Relaxed point defects in BeHg3Te4 (I-42m)

Each is one defect in a periodic cell, named by the atoms that it adds and removes. Nearby atoms may have rearranged, and its site needn't be the most stable one. Unless it was free, the lattice is the bulk crystal's, which may come from another functional.

Hg in place of one Te atom (Be6Hg19Te23, charge -1, atomic moments summing to 0.6 μB), loosely relaxed in r2SCAN+rVV10:
48
Lattice="3.1499 -9.4497 -6.2571 3.1499 9.4497 -6.2571 9.4497 -3.1499 6.2571" pbc="T T T"
Hg 6.394 -3.172 -9.178
Hg 6.742 2.816 -9.195
Te 8.22 -1.525 -7.875
Te 4.586 1.683 -7.655
Te 4.679 -4.706 -7.529
Be 9.431 -3.057 -6.364
Hg 6.366 -0.136 -6.279
Be 3.202 -3.285 -6.206
Hg 6.208 6.387 -6.154
Hg 12.701 -0.106 -6.109
Hg 6.399 -6.562 -5.868
Hg 4.025 -8.258 -5.321
Te 14.291 -4.709 -4.825
Te 8.106 -4.477 -4.835
Te 4.576 -1.785 -4.793
Te 10.836 -1.757 -4.791
Te 8.034 1.723 -4.816
Te 4.504 4.554 -4.821
Hg 6.155 -8.21 -3.435
Hg 12.688 2.952 -3.209
Hg 6.343 -3.164 -3.089
Hg 12.628 -3.178 -3.137
Hg 3.149 0 -3.123
Hg 9.395 -0.02 -3.068
Hg 6.298 3.177 -3.149
Hg 9.429 -6.227 -3.038
Te 11.009 -11.235 -1.621
Te 1.332 -1.465 -1.524
Te 11.277 -4.954 -1.354
Te 4.917 1.381 -1.448
Te 11.165 1.391 -1.407
Te 7.7 4.897 -1.426
Te 4.916 -4.788 -1.261
Te 7.72 -1.468 -1.313
Te 7.803 -7.682 -1.228
Be 12.226 6.059 -0.316
Be 6.205 -0.078 0.014
Be 12.584 -0.036 -0.021
Be 6.347 -6.25 0.088
Hg 9.486 -3.256 0.088
Hg 9.334 3.061 0.1
Te 11.174 -1.406 1.441
Te 11.417 -7.954 1.539
Te 4.564 -1.142 1.492
Te 7.595 1.356 1.498
Te 7.706 -4.893 1.561
Hg 6.025 -3.035 2.929
Hg 9.476 0.064 3.182

Hg in place of one Te atom (Be6Hg19Te23, charge -3, atomic moments summing to 0.6 μB), relaxed in r2SCAN+rVV10:
48
Lattice="3.1499 -9.4497 -6.2571 3.1499 9.4497 -6.2571 9.4497 -3.1499 6.2571" pbc="T T T"
Hg 6.324 -3.128 -9.301
Te 8.147 -1.659 -7.751
Te 4.611 -4.524 -7.614
Te 4.569 1.822 -7.646
Be 9.47 -3.107 -6.29
Hg 6.303 -0.033 -6.333
Hg 6.218 6.349 -6.175
Hg 12.761 -0.005 -6.099
Hg 6.021 -6.621 -5.689
Hg 3.978 -8.459 -5.133
Te 14.218 -4.681 -4.88
Te 8.094 -4.536 -4.918
Te 8.083 1.75 -4.873
Te 4.561 -1.732 -4.817
Te 10.891 -1.719 -4.824
Te 4.516 4.534 -4.809
Hg 6.026 -8.735 -3.196
Hg 6.385 -3.178 -3.188
Hg 9.372 -6.196 -3.08
Hg 12.687 -3.078 -3.103
Hg 3.22 0.034 -3.052
Hg 9.466 0.03 -3.104
Hg 6.301 3.076 -3.142
Hg 3.841 -6.708 -2.985
Te 11.062 -11.226 -1.567
Te 1.341 -1.495 -1.543
Te 11.228 -4.862 -1.414
Te 7.727 -1.423 -1.405
Te 4.907 1.447 -1.371
Te 11.171 1.441 -1.391
Te 7.7 4.876 -1.446
Te 4.98 -4.741 -1.271
Te 7.841 -7.67 -1.243
Be 12.273 6.021 -0.319
Be 12.588 -6.315 -0.015
Hg 9.451 -3.184 0.017
Be 6.21 -0.089 -0.042
Be 12.525 -0.041 0.025
Be 6.401 -6.212 0.059
Hg 9.265 3.033 0.161
Te 11.494 -7.88 1.509
Te 7.746 -4.883 1.541
Te 11.148 -1.412 1.492
Te 4.659 -1.243 1.453
Te 7.548 1.306 1.515
Hg 9.59 -6.504 2.978
Hg 6.11 -3.056 2.979
Hg 9.482 0.094 3.22

Be in place of one Te atom (Be7Hg18Te23, charge +2), relaxed in r2SCAN+rVV10:
48
Lattice="3.1499 -9.4497 -6.2571 3.1499 9.4497 -6.2571 9.4497 -3.1499 6.2571" pbc="T T T"
Hg 6.203 -3.36 -9.268
Hg 5.907 3.516 -9.122
Te 7.999 -1.62 -7.901
Te 4.489 1.644 -7.745
Te 4.741 -4.809 -7.418
Be 9.454 -3.036 -6.473
Be 3.241 -3.198 -6.439
Hg 6.331 -0.026 -6.253
Be 9.427 3.083 -6.306
Hg 12.894 -0.458 -6.057
Hg 5.883 6.483 -5.969
Hg 6.294 -7.179 -5.22
Te 7.938 -4.482 -5.184
Te 4.451 -1.66 -4.926
Te 10.727 -1.662 -4.894
Te 7.927 1.809 -4.852
Te 4.459 4.437 -4.852
Te 14.347 -4.66 -4.846
Hg 6.467 -2.873 -3.453
Hg 9.432 -5.936 -3.357
Hg 12.53 -3.121 -3.348
Hg 12.476 3.042 -3.294
Hg 6.502 -9.47 -3.215
Hg 3.142 0.2 -3.229
Hg 9.412 6.196 -3.175
Hg 9.35 0.133 -3.146
Hg 6.194 3.161 -3.024
Be 6.284 -6.686 -2.906
Te 5.099 -4.973 -1.733
Te 1.407 -1.476 -1.641
Te 11.259 -4.89 -1.542
Te 7.734 -1.433 -1.471
Te 11.139 1.441 -1.462
Te 7.878 -7.694 -1.404
Te 7.721 4.884 -1.444
Te 4.717 1.461 -1.314
Be 12.2 5.816 -0.477
Be 6.247 -0.031 -0.174
Hg 9.52 -3.212 -0.06
Be 12.508 -0.067 -0.128
Hg 9.348 3.056 0.075
Te 11.169 -7.722 1.256
Te 7.685 -4.884 1.304
Te 4.892 -1.52 1.28
Te 11.062 -1.332 1.362
Te 7.537 1.391 1.427
Hg 9.539 0.38 3.092
Te 8.145 -1.789 4.616

Be in place of one Te atom (Be7Hg18Te23, charge -2), loosely relaxed in r2SCAN+rVV10:
48
Lattice="3.1499 -9.4497 -6.2571 3.1499 9.4497 -6.2571 9.4497 -3.1499 6.2571" pbc="T T T"
Hg 6.285 2.106 -9.664
Hg 6.383 -3.038 -9.191
Te 8.267 -1.517 -7.814
Te 4.688 -4.603 -7.578
Te 4.525 1.7 -7.513
Hg 6.075 -7.056 -6.284
Be 9.394 -3.098 -6.286
Be 3.171 -3.268 -6.203
Hg 6.387 -0.15 -6.23
Hg 12.679 -0.003 -6.092
Be 4.432 -8.16 -5.126
Te 7.925 -4.646 -5.057
Te 14.369 -4.501 -4.793
Te 4.571 -1.792 -4.785
Te 10.833 -1.739 -4.768
Te 8.076 1.749 -4.829
Te 4.525 4.691 -4.834
Hg 6.046 -8.272 -3.394
Hg 9.366 -6.149 -3.206
Hg 6.376 3.339 -3.233
Hg 6.301 -3.391 -3.127
Hg 12.592 -3.135 -3.05
Hg 3.178 -0.002 -3.085
Hg 9.402 0.014 -3.035
Te 5.111 1.386 -1.59
Te 11.121 -11.107 -1.522
Te 4.762 -5.064 -1.485
Te 11.22 -4.987 -1.395
Te 7.713 -1.564 -1.414
Te 11.18 1.459 -1.394
Te 7.754 4.966 -1.406
Te 7.825 -7.64 -1.307
Te 1.398 -1.34 -1.35
Be 12.473 -12.472 -0.095
Be 6.3 -0.095 -0.052
Be 6.334 -6.217 0.014
Hg 9.521 -3.22 0.045
Hg 3.339 -3.144 -0.019
Be 12.559 0.048 0.061
Hg 9.452 3.202 0.129
Te 7.661 1.412 1.405
Te 7.708 -4.847 1.53
Te 11.174 -1.39 1.482
Te 4.666 -1.151 1.454
Te 11.379 -7.883 1.611
Hg 6.15 -2.945 3.001
Hg 9.584 -6.307 3.139
Hg 9.478 0.185 3.158

Be in place of one Te atom (Be7Hg18Te23, charge -4), relaxed in r2SCAN+rVV10:
48
Lattice="3.1499 -9.4497 -6.2571 3.1499 9.4497 -6.2571 9.4497 -3.1499 6.2571" pbc="T T T"
Hg 6.387 -3.102 -9.269
Te 4.581 -4.454 -7.637
Te 8.162 -1.697 -7.61
Te 4.58 1.835 -7.562
Be 9.48 -3.161 -6.2
Hg 6.322 -0.012 -6.239
Hg 5.842 -6.724 -5.815
Be 4.292 -8.26 -5.059
Te 8.012 -4.636 -4.962
Te 14.44 -4.461 -4.783
Te 4.547 -1.726 -4.811
Te 10.941 -1.679 -4.85
Te 8.089 1.771 -4.819
Te 4.572 4.601 -4.808
Hg 5.738 -9.249 -3.61
Hg 3.426 -6.879 -3.479
Hg 6.311 -3.315 -3.168
Hg 9.271 -6.303 -3.101
Hg 12.684 -3.005 -3.076
Hg 9.561 0.05 -3.091
Hg 6.333 3.181 -3.081
Hg 3.238 0.046 -3.03
Te 7.578 -7.826 -1.501
Te 4.801 -4.991 -1.496
Te 11.152 -4.838 -1.514
Te 7.756 -1.46 -1.512
Te 11.206 -11.153 -1.409
Te 1.412 -1.399 -1.409
Te 4.964 1.454 -1.369
Te 11.22 1.502 -1.358
Te 7.791 4.922 -1.385
Be 6.328 -6.283 -0.072
Be 12.541 -6.208 -0.081
Be 6.344 -0.084 -0.102
Hg 9.507 -9.249 -0.024
Hg 9.435 -3.18 0.023
Hg 3.292 -3.129 -0.007
Be 12.545 -0.003 0.077
Hg 9.475 3.211 0.307
Te 11.32 -7.682 1.413
Te 7.685 -4.923 1.432
Te 4.929 -1.351 1.401
Te 7.643 1.37 1.447
Te 11.144 -1.407 1.504
Hg 9.59 -6.284 3.064
Hg 6.343 -3.029 3.108
Hg 9.466 0.125 3.21
Be 9.43 -3.158 6.163

Be in place of one Te atom (Be7Hg18Te23, charge +1, atomic moments summing to 0.6 μB), relaxed in r2SCAN+rVV10:
48
Lattice="3.1499 -9.4497 -6.2571 3.1499 9.4497 -6.2571 9.4497 -3.1499 6.2571" pbc="T T T"
Hg 8.25 0.383 -10.13
Hg 6.457 -3.434 -9.152
Hg 5.834 3.446 -9.215
Te 8.219 -1.684 -7.89
Te 4.591 1.568 -7.684
Te 4.696 -4.794 -7.462
Be 3.257 -3.18 -6.359
Be 9.597 -3.133 -6.414
Hg 12.832 -0.419 -6.168
Hg 6.476 -0.23 -6.25
Hg 6.122 6.452 -5.951
Hg 6.079 -6.649 -5.425
Te 8.127 -4.469 -4.996
Te 7.988 1.771 -4.905
Te 4.572 4.427 -4.87
Te 14.498 -4.685 -4.785
Te 4.503 -1.683 -4.85
Te 10.785 -1.678 -4.843
Hg 12.637 -3.126 -3.362
Hg 6.477 -2.96 -3.336
Hg 12.46 3.144 -3.263
Hg 3.215 0.248 -3.156
Hg 9.337 -6.147 -3.083
Hg 9.312 0.147 -3.083
Be 5.956 -6.851 -3.002
Hg 6.298 3.098 -3.024
Te 5.015 -4.989 -1.737
Te 7.625 -7.861 -1.606
Te 1.488 -1.499 -1.614
Te 11.32 -4.912 -1.546
Te 11.214 1.409 -1.463
Te 7.857 4.852 -1.471
Te 7.737 -1.441 -1.389
Te 4.775 1.518 -1.258
Be 12.282 5.805 -0.452
Be 6.359 -6.387 -0.125
Hg 9.583 -3.264 -0.054
Be 6.208 -0.069 -0.074
Be 12.602 -0.091 -0.119
Hg 9.477 3.076 0.107
Te 11.107 -7.695 1.231
Te 7.654 -4.851 1.286
Te 11.137 -1.357 1.357
Te 7.58 1.441 1.422
Te 4.705 -1.223 1.495
Hg 6.183 -3.07 2.957
Hg 9.509 0.3 3.044
Te 8.17 -1.827 4.619

Be in place of one Te atom (Be7Hg18Te23, charge -1, atomic moments summing to 0.5 μB), loosely relaxed in r2SCAN+rVV10:
48
Lattice="3.1499 -9.4497 -6.2571 3.1499 9.4497 -6.2571 9.4497 -3.1499 6.2571" pbc="T T T"
Hg 6.358 2.243 -9.714
Hg 6.376 -3.109 -9.202
Te 8.209 -1.514 -7.837
Te 4.553 1.734 -7.563
Te 4.665 -4.631 -7.549
Be 9.438 -3.072 -6.325
Be 3.168 -3.253 -6.197
Hg 6.351 -0.106 -6.235
Hg 12.607 0.049 -6.122
Hg 6.221 -6.726 -5.96
Be 4.421 -8.024 -5.249
Te 8.001 -4.555 -4.973
Te 14.339 -4.55 -4.761
Te 4.565 -1.778 -4.782
Te 10.839 -1.731 -4.793
Te 8.069 1.753 -4.844
Te 4.536 4.643 -4.818
Hg 6.081 -8.594 -3.53
Hg 9.393 -6.198 -3.166
Hg 6.343 3.235 -3.2
Hg 6.273 -3.318 -3.089
Hg 3.222 0.036 -3.075
Hg 9.403 0.021 -3.067
Hg 12.586 -3.108 -3.043
Te 4.748 -5.061 -1.523
Te 5.037 1.43 -1.468
Te 11.161 -11.108 -1.438
Te 7.718 -7.669 -1.411
Te 11.224 -4.979 -1.4
Te 7.725 -1.525 -1.413
Te 1.435 -1.36 -1.36
Te 11.186 1.452 -1.409
Te 7.738 4.936 -1.424
Be 12.426 6.253 -0.088
Be 6.298 -6.224 -0.028
Hg 3.289 -3.197 -0.012
Hg 9.523 -3.202 0.04
Be 6.316 -0.068 -0.045
Be 12.575 0.04 0.04
Hg 9.44 3.167 0.083
Te 4.736 -1.24 1.441
Te 7.679 1.402 1.441
Te 7.689 -4.841 1.475
Te 11.197 -1.399 1.466
Te 11.314 -7.839 1.577
Hg 9.514 -6.27 3.134
Hg 6.207 -2.999 3.089
Hg 9.509 0.118 3.147

Be in place of one Te atom (Be7Hg18Te23, charge -3, atomic moments summing to 0.6 μB), loosely relaxed in r2SCAN+rVV10:
48
Lattice="3.1499 -9.4497 -6.2571 3.1499 9.4497 -6.2571 9.4497 -3.1499 6.2571" pbc="T T T"
Hg 6.142 2.233 -9.92
Hg 6.4 -3.027 -9.234
Te 8.24 -1.632 -7.675
Te 4.615 -4.448 -7.619
Te 4.555 1.792 -7.511
Be 9.429 -3.159 -6.21
Hg 6.371 -0.075 -6.248
Hg 5.849 -6.918 -6.137
Be 4.433 -8.316 -5.029
Te 7.937 -4.675 -5.022
Te 14.355 -4.493 -4.77
Te 4.575 -1.73 -4.797
Te 10.898 -1.699 -4.815
Te 8.095 1.77 -4.84
Te 4.556 4.663 -4.815
Hg 5.917 -8.726 -3.345
Hg 9.287 -6.226 -3.166
Hg 6.283 -3.381 -3.153
Hg 6.353 3.246 -3.17
Hg 9.479 0.038 -3.079
Hg 12.617 -3.036 -3.02
Hg 3.224 0.041 -3.044
Te 4.779 -5.138 -1.58
Te 11.159 -4.883 -1.465
Te 7.739 -1.523 -1.498
Te 5.056 1.431 -1.464
Te 11.207 -11.125 -1.437
Te 1.461 -1.396 -1.352
Te 11.206 1.485 -1.382
Te 7.772 4.948 -1.399
Te 7.783 -7.741 -1.341
Be 6.35 -0.102 -0.091
Be 12.523 6.293 -0.074
Be 6.348 -6.246 -0.045
Be 12.571 -6.241 -0.022
Hg 3.408 -3.241 -0.045
Hg 9.481 -3.175 0.021
Be 12.552 0.034 0.089
Hg 9.606 -9.343 0.152
Hg 9.445 3.186 0.167
Te 4.804 -1.279 1.398
Te 7.663 1.389 1.426
Te 7.683 -4.85 1.47
Te 11.151 -1.387 1.512
Te 11.357 -7.659 1.551
Hg 9.548 -6.233 3.103
Hg 6.248 -2.964 3.06
Hg 9.495 0.186 3.201

Te in place of one Hg atom (Be12Hg35Te49, charge +2), relaxed in r2SCAN+rVV10:
96
Lattice="-9.4497 -9.4497 -6.2571 9.4497 -9.4497 -6.2571 6.2998 -6.2998 12.5142" pbc="T T T"
Te 1.413 -17.482 -11.115
Hg 0.09 -15.675 -9.446
Te 1.859 -20.727 -7.771
Te -1.835 -17.054 -7.772
Te 1.749 -14.299 -7.688
Te 0.018 -18.903 -6.263
Be 3.178 -15.718 -6.336
Hg -6.309 -12.584 -6.256
Hg -0.003 -12.569 -6.259
Hg 6.296 -12.607 -6.3
Be 3.187 -22.078 -6.183
Be -3.18 -15.714 -6.188
Te 8.034 -10.861 -4.855
Te 4.594 -20.641 -4.816
Te 4.542 -14.355 -4.841
Te -1.741 -14.308 -4.82
Te -4.54 -10.876 -4.838
Te 1.733 -10.841 -4.838
Te -1.736 -8.038 -4.833
Te 4.548 -8.015 -4.831
Te 1.832 -17.072 -4.749
Hg 6.308 -15.754 -3.164
Hg 9.375 -12.655 -3.186
Hg 3.124 -12.595 -3.165
Hg 6.23 -9.527 -3.188
Hg -6.214 -9.341 -3.199
Hg -0.079 -15.686 -3.061
Hg -3.143 -12.582 -3.084
Hg -0.002 -9.441 -3.13
Hg -3.125 -6.282 -3.143
Hg 3.131 -6.297 -3.106
Hg 3.216 -18.986 -3.047
Te 4.898 -23.788 -1.433
Te 4.903 -17.457 -1.419
Te -4.888 -14 -1.402
Te 1.435 -14.003 -1.413
Te 7.716 -14.038 -1.432
Te -1.391 -11.184 -1.421
Te 4.848 -11.192 -1.437
Te -4.844 -7.701 -1.42
Te 1.399 -7.704 -1.421
Te -1.404 -4.891 -1.417
Te 4.901 -4.899 -1.423
Be 6.271 -12.625 -0.089
Hg 3.174 -22.07 0.011
Be 6.298 -18.897 -0.002
Hg 3.15 -15.752 0.02
Hg 9.458 -15.784 0.012
Be 0.003 -12.601 -0.001
Hg -3.114 -9.454 0.018
Hg 3.109 -9.452 0.01
Be 0.003 -6.296 0.007
Te 4.872 -20.291 1.425
Te 1.404 -17.48 1.434
Te 7.703 -17.492 1.428
Te -1.403 -14.001 1.428
Te 4.921 -13.984 1.426
Te 11.205 -14.045 1.432
Te 1.398 -11.195 1.437
Te -1.39 -7.711 1.432
Te 4.857 -7.701 1.425
Te 1.437 -4.898 1.428
Te 7.607 -11.277 1.505
Hg 3.138 -18.884 3.136
Hg 9.472 -18.875 3.106
Hg 6.299 -15.763 3.128
Hg -0.008 -15.743 3.138
Hg 3.139 -12.601 3.117
Hg 0 -9.455 3.145
Hg 12.614 -15.78 3.161
Hg 9.533 -12.661 3.171
Hg -3.112 -12.599 3.152
Hg 6.218 -9.36 3.195
Hg 3.147 -6.299 3.172
Te 10.852 -17.158 4.843
Te 4.554 -17.148 4.828
Te 1.742 -14.336 4.825
Te 8.032 -14.345 4.83
Te -1.735 -10.851 4.848
Te 4.554 -10.885 4.843
Te 1.744 -8.054 4.838
Te 10.856 -10.866 4.861
Te 8.033 -8.037 4.86
Hg 0.028 -12.583 6.243
Be 3.151 -15.738 6.254
Be 9.451 -15.74 6.256
Hg 6.315 -12.6 6.28
Be 3.156 -9.456 6.256
Be 9.447 -9.452 6.277
Hg 6.303 -6.305 6.332
Te 1.749 -10.854 7.686
Te 8.04 -10.853 7.699
Te 4.552 -8.048 7.691
Hg 6.294 -9.448 9.395
Te 7.707 -7.708 11.086
Be 6.3 -6.298 12.501
